Relaxed point defects in BaTm2O4 (Cmcm)

Each is one defect in a periodic cell, named by the atoms that it adds and removes. Nearby atoms may have rearranged, and its site needn't be the most stable one. Unless it was free, the lattice is the bulk crystal's, which may come from another functional.

O in place of one Tm atom (Ba10O41Tm19, charge +1, atomic moments summing to 1.7 μB), loosely relaxed in r2SCAN:
70
Lattice="-8.4236 -5.5484 0 8.4236 -5.5484 0 0 0 11.3069" pbc="T T T"
O 0.001 -11.078 0.016
O 5.154 -5.474 0.035
Tm -3.383 -6.868 0.729
Tm 3.219 -7.028 0.776
Tm -1.719 -1.478 0.779
Tm 1.672 -1.511 0.784
O 1.807 -8.638 1.146
O -0.003 -2.916 1.14
O -3.403 -2.833 1.124
O 3.403 -2.835 1.148
O -1.467 -8.178 1.28
O -0.339 -7.274 1.4
O -0.257 -6.654 2.629
Ba 0.058 -9.865 2.81
O -6.723 -6.318 2.828
O -3.304 -6.289 2.816
O 3.301 -6.266 2.827
O 6.74 -6.285 2.824
Ba -5.032 -4.307 2.842
Ba 1.676 -4.294 2.769
Ba 5.056 -4.297 2.809
Ba -1.71 -4.235 2.76
O -1.68 -8.457 4.532
O 1.659 -8.424 4.523
O -3.364 -2.874 4.483
O -0.002 -2.909 4.487
O 3.373 -2.902 4.48
Tm -3.372 -7.048 4.844
Tm 3.369 -7.036 4.845
Tm -1.67 -1.489 4.846
Tm 1.682 -1.508 4.848
Tm -0.018 -7.118 5.002
O -5.056 -5.551 5.634
O -1.655 -5.573 5.627
O 1.646 -5.572 5.626
O -8.417 -5.546 5.637
O 5.057 -5.547 5.65
Tm -1.702 -9.62 6.447
Tm -0.002 -4.059 6.43
Tm -3.371 -4.048 6.415
Tm 3.375 -4.046 6.425
Tm 1.705 -9.626 6.456
O -3.363 -8.208 6.78
O -0.004 -8.205 6.811
O 3.368 -8.209 6.765
O -1.686 -2.67 6.764
O 1.691 -2.679 6.768
Ba 5.06 -6.799 8.449
O -3.404 -4.776 8.433
Ba -5.043 -6.822 8.472
Ba -1.699 -6.732 8.529
Ba 1.724 -6.734 8.51
O -6.743 -4.822 8.476
O 0.002 -4.771 8.493
O 6.77 -4.795 8.502
O 3.434 -4.748 8.462
Ba 0.017 -1.343 8.502
O 0.063 -8.33 10.026
O 3.321 -8.155 10.142
O 1.687 -2.654 10.178
O -1.655 -2.621 10.16
O -3.227 -8.186 10.266
Tm -1.667 -9.678 10.466
Tm 1.769 -9.668 10.528
Tm -3.344 -3.956 10.459
Tm 3.401 -4.013 10.526
Tm 0.016 -4.175 10.598
O -1.901 -5.382 11.228
O -5.051 -5.573 11.275
O 1.896 -5.407 11.263

O in place of one Tm atom (Ba10O41Tm19, charge -1), loosely relaxed in r2SCAN:
70
Lattice="-8.4236 -5.5484 0 8.4236 -5.5484 0 0 0 11.3069" pbc="T T T"
O 5.179 -5.449 0.031
Tm -3.339 -6.878 0.727
Tm 3.193 -7.078 0.798
Tm 1.704 -1.476 0.755
Tm -1.718 -1.441 0.756
O 0.007 -2.899 1.13
O -3.377 -2.818 1.126
O 3.403 -2.837 1.147
O 1.969 -8.734 1.168
O -1.638 -8.267 1.337
O -0.411 -7.352 1.494
Ba 0.09 -9.754 2.718
Ba -1.695 -4.262 2.724
Ba 1.671 -4.313 2.734
O -0.308 -6.627 2.757
O -6.731 -6.321 2.817
O -3.329 -6.299 2.826
O 3.303 -6.274 2.845
O 6.762 -6.268 2.814
Ba 5.06 -4.305 2.804
Ba -5.006 -4.334 2.865
O -1.698 -8.467 4.541
O 1.675 -8.423 4.532
O -3.353 -2.863 4.487
O 0 -2.912 4.475
O 3.365 -2.903 4.482
Tm -3.37 -7.057 4.841
Tm -1.661 -1.482 4.825
Tm 1.677 -1.503 4.83
Tm 3.365 -7.044 4.853
Tm -0.022 -7.114 4.959
O -5.046 -5.56 5.636
O -1.662 -5.57 5.639
O 1.644 -5.567 5.624
O 5.053 -5.552 5.648
O 0.009 -0.017 5.654
Tm -0.001 -4.057 6.433
Tm -3.363 -4.049 6.42
Tm 3.371 -4.048 6.437
Tm -1.694 -9.628 6.453
Tm 1.699 -9.637 6.465
O -3.369 -8.218 6.785
O -0.007 -8.227 6.789
O 3.373 -8.217 6.773
O -1.678 -2.666 6.757
O 1.688 -2.679 6.763
O -6.704 -4.865 8.444
O -3.381 -4.759 8.432
Ba -5.029 -6.805 8.506
Ba -1.668 -6.756 8.549
Ba 1.679 -6.771 8.536
Ba 5.053 -6.786 8.463
O 0.004 -4.754 8.492
O 3.414 -4.756 8.463
O 6.743 -4.83 8.473
Ba 0.02 -1.325 8.509
O 0.033 -8.309 10.002
O 3.324 -8.113 10.12
O -3.251 -8.163 10.225
O 1.694 -2.663 10.174
O -1.661 -2.619 10.154
Tm -1.589 -9.578 10.438
Tm 1.673 -9.571 10.509
Tm -3.378 -3.962 10.47
Tm 3.426 -4.033 10.539
Tm 0.015 -4.169 10.605
O -5.038 -5.593 11.234
O -1.91 -5.347 11.236
O 0.013 -11.076 11.3
O 1.895 -5.39 11.296

O in place of one Tm atom (Ba10O41Tm19, charge -3), loosely relaxed in r2SCAN:
70
Lattice="-8.4236 -5.5484 0 8.4236 -5.5484 0 0 0 11.3069" pbc="T T T"
Tm -3.166 -7.066 0.749
Tm 3.195 -7.067 0.742
Tm -1.722 -1.474 0.752
Tm 1.74 -1.476 0.754
O -1.933 -8.733 1.131
O 1.939 -8.72 1.13
O -3.391 -2.863 1.116
O 0.005 -2.882 1.122
O 3.406 -2.861 1.118
O -0.06 -6.065 1.721
Ba 0.002 -9.474 2.571
Ba -1.675 -4.321 2.743
Ba 1.669 -4.348 2.72
O -6.759 -6.271 2.808
O -3.302 -6.334 2.826
O 3.307 -6.341 2.823
O 6.763 -6.278 2.809
Ba -5.024 -4.351 2.818
Ba 5.025 -4.352 2.822
O -0.001 -6.316 3.162
O -3.367 -2.862 4.504
O 0.002 -2.903 4.491
O 3.367 -2.866 4.498
O -1.671 -8.435 4.563
O 1.675 -8.434 4.564
Tm -1.66 -1.478 4.81
Tm 1.666 -1.485 4.803
Tm -3.355 -7.066 4.85
Tm 3.359 -7.065 4.853
Tm 0.002 -7.08 5.062
O -5.043 -5.555 5.624
O 5.048 -5.555 5.626
O -1.69 -5.564 5.745
O 1.691 -5.566 5.743
O 0.001 -0.036 5.679
Tm -3.367 -4.056 6.424
Tm 3.369 -4.056 6.424
Tm -1.687 -9.65 6.47
Tm 1.69 -9.655 6.469
Tm 0.002 -4.039 6.46
O -3.358 -8.229 6.783
O 3.359 -8.228 6.784
O -1.683 -2.669 6.763
O 1.689 -2.669 6.762
O 0.002 -8.273 6.86
O -6.714 -4.904 8.436
O 6.719 -4.905 8.435
O -3.42 -4.76 8.425
O 3.422 -4.761 8.427
Ba -5.035 -6.824 8.496
Ba 5.039 -6.824 8.495
O 0.005 -4.731 8.512
Ba 0.005 -1.355 8.545
Ba -1.672 -6.752 8.551
Ba 1.677 -6.755 8.552
O 0.005 -8.35 9.975
O -3.289 -8.169 10.099
O 3.3 -8.17 10.096
O -1.676 -2.678 10.172
O 1.687 -2.678 10.173
Tm -1.634 -9.601 10.479
Tm 1.643 -9.6 10.482
Tm -3.415 -4.038 10.492
Tm 3.426 -4.037 10.497
Tm 0.003 -4.24 10.67
O -1.923 -5.452 11.086
O 1.936 -5.446 11.117
O -5.06 -5.606 11.225
O 5.071 -5.61 11.22
O 0.005 -0.023 11.247

O in place of one Tm atom (Ba10O41Tm19, charge -5), loosely relaxed in r2SCAN:
70
Lattice="-8.4236 -5.5484 0 8.4236 -5.5484 0 0 0 11.3069" pbc="T T T"
Tm -3.205 -7.07 0.716
Tm 1.692 -1.506 0.727
Tm -1.885 -1.447 0.716
Tm 2.553 -7.14 1.05
O 1.891 -9.112 1.099
O -1.895 -8.694 1.074
O -0.028 -2.9 1.086
O 3.388 -2.865 1.098
O -3.49 -2.843 1.153
Ba -0.012 -9.72 2.517
O 0.78 -6.868 2.471
Ba -1.673 -4.259 2.667
O -3.218 -6.379 2.815
O -6.718 -6.336 2.775
O 3.463 -6.288 2.829
O 6.724 -6.285 2.763
Ba 1.6 -4.393 2.846
Ba 5.008 -4.265 2.81
Ba -4.963 -4.441 2.853
O -1.641 -8.425 4.437
O -0.272 -5.214 4.445
O 1.908 -8.582 4.468
Tm 0.181 -7.186 4.531
O -3.282 -2.918 4.502
O 3.391 -2.875 4.504
O 0.026 -2.682 4.467
Tm 3.457 -7.071 4.841
Tm 1.722 -1.465 4.819
Tm -1.651 -1.439 4.799
Tm -3.29 -7.031 4.913
O 0.021 -11.07 5.627
O -5.093 -5.56 5.629
O 5.147 -5.543 5.614
O 2.026 -5.642 5.729
O -2.136 -5.661 6.113
Tm -0.045 -4.129 6.227
Tm -1.609 -9.596 6.404
Tm 1.708 -9.624 6.41
Tm 3.395 -4.083 6.417
Tm -3.389 -4.029 6.517
O 0.07 -8.195 6.667
O -1.669 -2.674 6.738
O 1.684 -2.726 6.717
O -3.311 -8.273 6.769
O 3.338 -8.183 6.823
O -6.739 -4.976 8.362
O 6.764 -4.894 8.366
O -0.023 -4.731 8.435
Ba -0.014 -1.424 8.442
Ba -5.032 -6.866 8.476
Ba 5.023 -6.791 8.536
Ba -1.699 -6.707 8.476
Ba 1.654 -6.745 8.451
O -3.506 -4.706 8.544
O 3.413 -4.75 8.47
O 0.031 -8.33 9.914
O -3.325 -8.174 10.072
O 1.667 -2.691 10.135
O 3.171 -8.128 10.178
O -1.752 -2.665 10.16
Tm 1.611 -9.663 10.367
Tm -1.648 -9.582 10.419
Tm 3.407 -4.101 10.543
Tm -0.049 -4.171 10.572
Tm -3.53 -4.009 10.586
O 5.156 -5.505 11.098
O -5.036 -5.683 11.157
O -1.913 -5.387 11.246
O 1.775 -5.399 11.215
O -0.038 -0.052 11.189

O in place of one Tm atom (Ba10O41Tm19, charge -2, atomic moments summing to 0.9 μB), loosely relaxed in r2SCAN:
70
Lattice="-8.4236 -5.5484 0 8.4236 -5.5484 0 0 0 11.3069" pbc="T T T"
Tm -1.724 -1.467 0.738
Tm 1.731 -1.467 0.738
Tm -3.195 -7.073 0.766
Tm 3.204 -7.072 0.767
O -1.914 -8.705 1.147
O 1.918 -8.701 1.147
O -3.386 -2.862 1.136
O 0.002 -2.894 1.132
O 3.393 -2.861 1.135
O -0.016 -6.231 1.607
Ba 0.002 -9.581 2.592
Ba -1.689 -4.228 2.75
Ba 1.693 -4.232 2.745
O -6.755 -6.306 2.81
O -3.251 -6.298 2.833
O 3.26 -6.3 2.834
O 6.761 -6.307 2.811
Ba -5.037 -4.363 2.82
Ba 5.043 -4.364 2.822
O 0.012 -6.442 2.955
O -1.658 -8.422 4.548
O 1.663 -8.423 4.548
O -3.359 -2.87 4.492
O 0.002 -2.903 4.495
O 3.363 -2.871 4.49
Tm -3.356 -7.061 4.844
Tm 3.362 -7.061 4.845
Tm -1.661 -1.472 4.829
Tm 1.666 -1.473 4.827
Tm 0.003 -7.107 5.063
O -5.045 -5.552 5.622
O 5.051 -5.552 5.623
O -1.663 -5.565 5.682
O 1.669 -5.566 5.683
O 0.002 -0.024 5.676
Tm -3.361 -4.053 6.433
Tm 3.366 -4.053 6.433
Tm -1.698 -9.648 6.471
Tm 1.703 -9.649 6.471
Tm 0.003 -4.046 6.461
O -3.362 -8.226 6.774
O 0.002 -8.248 6.839
O 3.367 -8.226 6.774
O -1.681 -2.669 6.764
O 1.687 -2.668 6.764
O -6.715 -4.883 8.438
O 6.718 -4.884 8.438
O -3.398 -4.773 8.436
O 3.401 -4.774 8.436
Ba -5.037 -6.823 8.502
Ba 5.041 -6.823 8.502
O 0.002 -4.757 8.506
Ba 0.002 -1.332 8.537
Ba -1.676 -6.773 8.551
Ba 1.678 -6.774 8.551
O 0.002 -8.337 9.993
O -3.307 -8.17 10.114
O 3.312 -8.169 10.114
O -1.676 -2.679 10.171
O 1.681 -2.679 10.171
Tm -1.639 -9.585 10.495
Tm 1.643 -9.584 10.496
Tm -3.417 -4.042 10.507
Tm 3.422 -4.042 10.508
Tm 0.002 -4.199 10.64
O -5.065 -5.6 11.235
O 5.068 -5.601 11.234
O -1.904 -5.439 11.189
O 1.907 -5.436 11.198
O 0.003 -0.021 11.258

O in place of one Tm atom (Ba10O41Tm19, charge -4, atomic moments summing to 0.8 μB), loosely relaxed in r2SCAN:
70
Lattice="-8.4236 -5.5484 0 8.4236 -5.5484 0 0 0 11.3069" pbc="T T T"
Tm -3.213 -7.061 0.727
Tm 1.701 -1.492 0.714
Tm -1.844 -1.44 0.694
Tm 2.821 -7.175 0.868
O 1.895 -9.03 1.075
O -1.879 -8.676 1.111
O -0.026 -2.895 1.081
O 3.39 -2.86 1.101
O -3.538 -2.78 1.107
Ba -0.002 -9.735 2.535
O 1.017 -6.855 2.53
Ba -1.723 -4.179 2.68
O -6.726 -6.33 2.771
O -3.221 -6.345 2.816
O 3.315 -6.341 2.846
O 6.692 -6.297 2.759
Ba 1.618 -4.3 2.807
Ba 5.006 -4.301 2.797
Ba -4.995 -4.418 2.857
O -0.244 -5.227 4.336
O -1.622 -8.421 4.438
O 1.85 -8.578 4.505
O -3.317 -2.906 4.504
O 3.384 -2.882 4.486
O 0.01 -2.68 4.46
Tm 0.166 -7.187 4.715
Tm 1.712 -1.463 4.82
Tm -1.665 -1.435 4.811
Tm 3.427 -7.093 4.9
Tm -3.294 -7.035 4.894
O 0.006 -11.077 5.643
O -5.088 -5.565 5.634
O 5.112 -5.551 5.613
O 1.963 -5.673 5.789
O -2.075 -5.664 6.068
Tm -0.055 -4.147 6.187
Tm 1.699 -9.653 6.44
Tm -1.637 -9.612 6.423
Tm 3.373 -4.084 6.415
Tm -3.385 -4.056 6.51
O 0.051 -8.204 6.713
O -1.68 -2.687 6.72
O 1.669 -2.733 6.698
O -3.326 -8.272 6.755
O 3.337 -8.207 6.827
O -6.745 -4.999 8.376
O 6.754 -4.894 8.384
O -0.032 -4.719 8.426
Ba -0.019 -1.445 8.431
Ba -5.035 -6.878 8.479
Ba 5.025 -6.792 8.523
Ba -1.692 -6.717 8.477
Ba 1.651 -6.72 8.462
O -3.494 -4.738 8.531
O 3.422 -4.739 8.464
O 0.021 -8.337 9.919
O -3.317 -8.17 10.086
O 3.197 -8.15 10.125
O 1.665 -2.691 10.137
O -1.746 -2.67 10.153
Tm 1.599 -9.669 10.365
Tm -1.654 -9.573 10.434
Tm 3.404 -4.082 10.531
Tm -0.042 -4.172 10.56
Tm -3.507 -4.027 10.557
O 5.121 -5.513 11.144
O -5.031 -5.672 11.173
O 1.802 -5.425 11.193
O -0.043 -0.045 11.213
O -1.902 -5.378 11.273

Ba in place of one O atom (Ba11O39Tm20, charge +2), loosely relaxed in r2SCAN:
70
Lattice="-8.4236 -5.5484 0 8.4236 -5.5484 0 0 0 11.3069" pbc="T T T"
O -5.049 -5.543 0.003
O 8.411 -5.546 0.001
Tm 0.069 -7.079 0.183
Tm -3.445 -7.032 0.681
Tm -1.709 -1.45 0.731
Tm 3.345 -7.032 0.792
Tm 1.658 -1.508 0.766
O -1.623 -8.385 0.971
O 1.545 -8.345 1.103
O 3.384 -2.864 1.101
O -3.411 -2.849 1.107
O -0.017 -2.847 1.11
Ba 0.043 -10.039 2.826
Ba -0.86 -6.981 2.827
O -6.701 -6.365 2.826
O 6.699 -6.379 2.826
O -3.268 -6.327 2.827
O 3.295 -6.279 2.825
Ba -5.059 -4.306 2.825
Ba 5.07 -4.278 2.827
Ba 1.799 -4.181 2.825
Ba -1.768 -3.953 2.823
O 1.553 -8.351 4.549
O -3.414 -2.854 4.541
O -0.02 -2.852 4.543
O 3.379 -2.868 4.55
O -1.634 -8.381 4.677
Tm 3.344 -7.034 4.855
Tm -1.711 -1.454 4.921
Tm 1.653 -1.51 4.886
Tm -3.451 -7.034 4.97
Tm 0.067 -7.082 5.469
O 8.409 -5.551 5.647
O -5.05 -5.545 5.648
O 5.045 -5.535 5.649
O -1.657 -5.564 5.699
O 1.711 -5.565 5.797
Tm -1.733 -9.665 6.509
Tm 1.716 -9.687 6.494
Tm 3.357 -4.066 6.462
Tm -3.385 -4.034 6.456
Tm -0.013 -4.008 6.457
O -3.37 -8.206 6.816
O 3.33 -8.23 6.774
O -1.708 -2.651 6.8
O 1.681 -2.655 6.798
O 0.029 -8.349 7.029
Ba -5.06 -6.864 8.481
Ba 5.03 -6.85 8.484
Ba -1.75 -6.741 8.475
Ba 1.765 -6.744 8.474
O -6.711 -4.895 8.48
O 6.697 -4.891 8.477
O -3.416 -4.767 8.479
O -0.014 -4.812 8.483
O 3.425 -4.757 8.48
Ba -0.011 -1.285 8.481
O 0.027 -8.328 9.92
O -3.364 -8.209 10.145
O 3.327 -8.234 10.187
O 1.681 -2.654 10.162
O -1.705 -2.649 10.16
Tm -1.73 -9.663 10.446
Tm 1.716 -9.684 10.462
Tm 3.359 -4.065 10.497
Tm -3.383 -4.035 10.503
Tm -0.014 -4.005 10.507
O 1.718 -5.566 11.168
O -1.661 -5.56 11.264
O 5.049 -5.535 11.303

Ba in place of one O atom (Ba11O39Tm20, charge +4), loosely relaxed in r2SCAN:
70
Lattice="-8.4236 -5.5484 0 8.4236 -5.5484 0 0 0 11.3069" pbc="T T T"
O -5.048 -5.555 0.035
O 8.407 -5.558 0.007
O 5.049 -5.529 0.026
Tm 0.075 -7.11 0.093
Tm -3.424 -7.036 0.73
Tm 1.664 -1.502 0.748
Tm -1.714 -1.439 0.697
Tm 3.318 -7.034 0.809
O -1.565 -8.325 1.091
O 1.516 -8.335 1.104
O -0.014 -2.875 1.114
O -3.43 -2.843 1.127
O 3.378 -2.881 1.153
Ba 0.025 -10.061 2.825
Ba -0.69 -6.822 2.826
O -6.696 -6.378 2.825
O 6.7 -6.43 2.825
O -3.118 -6.278 2.826
O 3.179 -6.228 2.826
Ba -5.065 -4.353 2.825
Ba 5.058 -4.361 2.825
Ba 1.719 -4.086 2.825
Ba -1.796 -3.798 2.825
O 1.515 -8.336 4.547
O -0.015 -2.877 4.537
O 3.378 -2.883 4.498
O -3.43 -2.844 4.524
O -1.565 -8.325 4.56
Tm 3.317 -7.034 4.842
Tm -3.424 -7.036 4.921
Tm 1.664 -1.502 4.902
Tm -1.714 -1.44 4.954
Tm 0.075 -7.111 5.558
O -5.048 -5.555 5.616
O 5.049 -5.529 5.625
O -0.017 -0.01 5.644
O -1.634 -5.573 5.673
O 1.672 -5.565 5.746
Tm -1.739 -9.673 6.511
Tm 1.726 -9.704 6.5
Tm 3.36 -4.063 6.451
Tm -3.395 -4.037 6.452
Tm -0.018 -4.002 6.484
O -3.349 -8.217 6.759
O 3.316 -8.234 6.752
O -1.714 -2.657 6.796
O 1.688 -2.663 6.789
O 0.005 -8.384 7.073
Ba -5.056 -6.882 8.479
Ba 5.031 -6.864 8.48
Ba 1.795 -6.758 8.48
Ba -1.788 -6.745 8.48
O -6.693 -4.906 8.479
O -0.01 -4.876 8.479
O 6.675 -4.891 8.479
O -3.426 -4.759 8.479
O 3.416 -4.752 8.479
Ba -0.008 -1.267 8.48
O 0.005 -8.385 9.887
O -3.349 -8.218 10.199
O 3.316 -8.235 10.206
O -1.714 -2.658 10.163
O 1.688 -2.664 10.169
Tm -1.739 -9.673 10.447
Tm 1.726 -9.705 10.458
Tm 3.361 -4.064 10.507
Tm -3.395 -4.038 10.507
Tm -0.018 -4.002 10.474
O 1.673 -5.565 11.212
O -1.633 -5.572 11.285

Ba in place of one O atom (Ba11O39Tm20, charge -2, atomic moments summing to 1.3 μB), loosely relaxed in r2SCAN:
70
Lattice="-8.4236 -5.5484 0 8.4236 -5.5484 0 0 0 11.3069" pbc="T T T"
O 0.001 -0.008 0.01
Tm 0.041 -7.047 0.241
Tm -3.384 -7.039 0.688
Tm -1.716 -1.449 0.738
Tm 3.323 -7.034 0.768
Tm 1.689 -1.486 0.754
O -1.714 -8.487 1.004
O 1.64 -8.419 1.08
O -3.415 -2.865 1.128
O 3.391 -2.879 1.116
O -0.008 -2.805 1.125
Ba 0.036 -10.009 2.814
Ba -0.719 -6.97 2.797
O -6.688 -6.356 2.826
O 6.696 -6.374 2.828
O -3.245 -6.324 2.814
O 3.259 -6.283 2.82
Ba -5.035 -4.285 2.826
Ba 5.035 -4.289 2.827
Ba 1.711 -4.167 2.833
Ba -1.688 -3.982 2.845
O -3.419 -2.856 4.536
O 3.397 -2.867 4.535
O -0.008 -2.803 4.544
O -1.698 -8.434 4.641
O 1.622 -8.4 4.56
Tm 3.319 -7.03 4.876
Tm 1.689 -1.482 4.9
Tm -1.715 -1.442 4.922
Tm -3.378 -7.015 4.958
Tm 0.038 -7.005 5.42
O 8.42 -5.546 5.634
O -5.084 -5.54 5.652
O 5.064 -5.533 5.65
O 1.831 -5.577 5.84
O -1.849 -5.563 5.892
Tm -0.017 -4.071 6.409
Tm 3.377 -4.066 6.448
Tm -1.719 -9.654 6.511
Tm 1.694 -9.656 6.493
Tm -3.401 -4.044 6.456
O -3.354 -8.201 6.834
O 3.311 -8.201 6.804
O 1.707 -2.654 6.779
O -1.723 -2.642 6.782
O -0.005 -8.353 6.991
Ba -5.039 -6.868 8.48
Ba 5.007 -6.877 8.483
Ba -1.699 -6.655 8.478
Ba 1.69 -6.68 8.48
O 6.718 -4.954 8.469
O -6.74 -4.924 8.473
O -3.481 -4.726 8.485
O 3.45 -4.747 8.477
O -0.003 -4.591 8.493
Ba -0.005 -1.397 8.484
O 0.005 -8.358 9.955
O -3.359 -8.214 10.119
O 3.324 -8.214 10.152
O -1.717 -2.656 10.192
O 1.702 -2.663 10.188
Tm -1.721 -9.668 10.432
Tm 1.706 -9.668 10.456
Tm -3.392 -4.056 10.516
Tm 3.373 -4.076 10.507
Tm -0.014 -4.083 10.58
O -1.822 -5.581 11.09
O 1.814 -5.59 11.107
O -5.08 -5.555 11.296
O 5.062 -5.552 11.29

Ba in place of one O atom (Ba11O39Tm20, charge +3, atomic moments summing to 0.6 μB), loosely relaxed in r2SCAN:
70
Lattice="-8.4236 -5.5484 0 8.4236 -5.5484 0 0 0 11.3069" pbc="T T T"
O 8.412 -5.552 0.004
O -5.051 -5.546 0.016
O 5.048 -5.533 0.007
Tm 0.074 -7.076 0.145
Tm -3.435 -7.034 0.691
Tm -1.716 -1.447 0.713
Tm 3.332 -7.031 0.801
Tm 1.667 -1.507 0.753
O -1.613 -8.377 0.991
O 1.529 -8.339 1.105
O 3.385 -2.87 1.113
O -3.419 -2.849 1.114
O -0.015 -2.847 1.104
Ba 0.037 -10.089 2.824
Ba -0.786 -6.996 2.825
O -6.683 -6.364 2.825
O 6.698 -6.4 2.825
O -3.201 -6.325 2.826
O 3.264 -6.254 2.826
Ba -5.047 -4.331 2.825
Ba 5.058 -4.321 2.825
Ba 1.752 -4.136 2.824
Ba -1.754 -3.89 2.825
O 1.529 -8.34 4.546
O -3.419 -2.85 4.536
O 3.384 -2.872 4.538
O -0.016 -2.849 4.547
O -1.615 -8.376 4.66
Tm 3.332 -7.032 4.85
Tm 1.666 -1.507 4.897
Tm -1.716 -1.447 4.938
Tm -3.436 -7.034 4.96
Tm 0.073 -7.076 5.507
O 8.412 -5.552 5.646
O -5.051 -5.545 5.635
O 5.047 -5.533 5.643
O -1.654 -5.567 5.706
O 1.703 -5.566 5.788
Tm -1.737 -9.663 6.515
Tm 1.714 -9.685 6.494
Tm 3.359 -4.064 6.462
Tm -3.392 -4.033 6.457
Tm -0.018 -3.997 6.473
O -3.364 -8.211 6.804
O 3.321 -8.232 6.762
O -1.712 -2.651 6.801
O 1.684 -2.657 6.797
O 0.015 -8.344 7.049
Ba -5.061 -6.863 8.48
Ba 5.028 -6.855 8.481
Ba -1.769 -6.737 8.48
Ba 1.778 -6.749 8.48
O -6.708 -4.886 8.479
O 6.692 -4.9 8.479
O -3.425 -4.76 8.479
O -0.01 -4.838 8.479
O 3.422 -4.76 8.479
Ba -0.007 -1.272 8.48
O 0.015 -8.343 9.909
O -3.363 -8.213 10.155
O 3.321 -8.233 10.197
O -1.711 -2.652 10.158
O 1.684 -2.658 10.162
Tm -1.736 -9.663 10.443
Tm 1.715 -9.686 10.464
Tm 3.359 -4.064 10.497
Tm -3.391 -4.034 10.503
Tm -0.017 -3.997 10.486
O 1.705 -5.566 11.173
O -1.655 -5.567 11.254

Tm in place of one O atom (Ba10O39Tm21, charge +1), loosely relaxed in r2SCAN:
70
Lattice="-8.4236 -5.5484 0 8.4236 -5.5484 0 0 0 11.3069" pbc="T T T"
O -0.009 -11.082 0.002
O 5.071 -5.527 0.006
Tm 0.156 -7.012 0.488
Tm -3.506 -6.994 0.565
Tm 3.409 -7.053 0.772
Tm 1.658 -1.503 0.787
Tm -1.675 -1.441 0.757
O -1.669 -8.374 1.001
O 1.707 -8.426 1.07
O -3.358 -2.869 1.111
O 0 -2.872 1.121
O 3.366 -2.876 1.115
Ba 0.116 -9.944 2.828
Tm -1.584 -7.488 2.823
O 6.74 -6.358 2.827
O -6.672 -6.328 2.826
O -3.263 -6.287 2.836
O 3.325 -6.349 2.825
Ba 4.971 -4.399 2.823
Ba -5.037 -4.26 2.829
Ba 1.645 -4.324 2.822
Ba -1.701 -4.048 2.831
O -3.363 -2.866 4.543
O -0.003 -2.871 4.531
O 3.363 -2.875 4.536
O -1.684 -8.373 4.645
O 1.708 -8.427 4.579
Tm 3.4 -7.052 4.879
Tm 1.657 -1.504 4.867
Tm -1.678 -1.438 4.9
Tm -3.508 -6.991 5.081
Tm 0.144 -7.005 5.162
O -0.013 -11.08 5.649
O 5.073 -5.523 5.649
O -5.071 -5.547 5.695
O 1.721 -5.549 5.716
O -1.675 -5.544 5.782
Tm -1.691 -9.628 6.502
Tm 1.721 -9.638 6.469
Tm 3.348 -4.073 6.457
Tm -3.346 -4.02 6.471
Tm -0.02 -4.02 6.471
O -3.382 -8.204 6.831
O 3.375 -8.195 6.812
O -1.682 -2.623 6.807
O 1.692 -2.65 6.793
O 0.015 -8.24 6.865
Ba -5.071 -6.812 8.48
Ba 1.723 -6.787 8.48
Ba 5.046 -6.813 8.476
Ba -1.684 -6.739 8.483
O -6.734 -4.824 8.478
O -3.396 -4.778 8.477
O 0.026 -4.761 8.48
O 3.392 -4.784 8.479
O 6.734 -4.834 8.479
Ba 0.015 -1.264 8.48
O -3.381 -8.21 10.132
O 0.019 -8.244 10.091
O 3.377 -8.199 10.15
O 1.691 -2.653 10.17
O -1.679 -2.625 10.155
Tm -1.686 -9.635 10.458
Tm 1.724 -9.642 10.487
Tm 3.351 -4.075 10.5
Tm -3.342 -4.023 10.481
Tm -0.018 -4.022 10.496
O -1.686 -5.554 11.157
O 1.72 -5.551 11.236
O -5.062 -5.55 11.259

Tm in place of one O atom (Ba10O39Tm21, charge +3), loosely relaxed in r2SCAN:
70
Lattice="-8.4236 -5.5484 0 8.4236 -5.5484 0 0 0 11.3069" pbc="T T T"
O -0.006 -11.084 0.01
O 5.073 -5.528 0.015
Tm 0.175 -7.004 0.431
Tm -3.535 -6.997 0.564
Tm -1.68 -1.438 0.73
Tm 3.405 -7.056 0.774
Tm 1.654 -1.515 0.785
O -1.647 -8.373 1.13
O 1.674 -8.414 1.084
O -3.36 -2.864 1.119
O -0.002 -2.867 1.12
O 3.37 -2.882 1.119
Ba 0.103 -10.006 2.826
Tm -1.579 -7.238 2.826
O 6.744 -6.352 2.825
O -6.671 -6.319 2.825
O -3.332 -6.264 2.827
O 3.31 -6.327 2.825
Ba 4.969 -4.441 2.826
Ba -5.037 -4.255 2.826
Ba 1.632 -4.322 2.826
Ba -1.679 -3.977 2.824
O -1.65 -8.373 4.521
O -3.36 -2.866 4.532
O -0.003 -2.87 4.53
O 3.37 -2.882 4.532
O 1.674 -8.414 4.569
Tm 3.406 -7.055 4.874
Tm 1.653 -1.516 4.864
Tm -1.68 -1.441 4.918
Tm -3.534 -6.997 5.086
Tm 0.173 -7.002 5.214
O -0.007 -11.084 5.639
O 5.074 -5.529 5.637
O -5.069 -5.558 5.694
O -1.679 -5.587 5.705
O 1.728 -5.559 5.735
Tm -1.687 -9.63 6.49
Tm 1.724 -9.646 6.475
Tm 3.353 -4.075 6.464
Tm -3.347 -4.02 6.478
Tm -0.012 -4.004 6.483
O -3.359 -8.22 6.805
O 3.378 -8.217 6.793
O 1.687 -2.66 6.79
O -1.68 -2.638 6.805
O 0.008 -8.253 6.871
Ba -5.067 -6.817 8.481
Ba -1.695 -6.763 8.482
Ba 1.738 -6.791 8.487
Ba 5.06 -6.802 8.482
O -6.724 -4.826 8.479
O -3.377 -4.792 8.479
O 0.011 -4.81 8.478
O 3.395 -4.786 8.478
O 6.731 -4.81 8.479
Ba 0.007 -1.24 8.478
O 0.008 -8.255 10.084
O -3.359 -8.221 10.154
O 3.381 -8.217 10.165
O 1.687 -2.661 10.167
O -1.678 -2.639 10.153
Tm -1.688 -9.631 10.468
Tm 1.726 -9.644 10.483
Tm 3.351 -4.077 10.493
Tm -3.345 -4.02 10.48
Tm -0.011 -4.007 10.474
O 1.727 -5.557 11.227
O -5.067 -5.557 11.264
O -1.678 -5.585 11.262
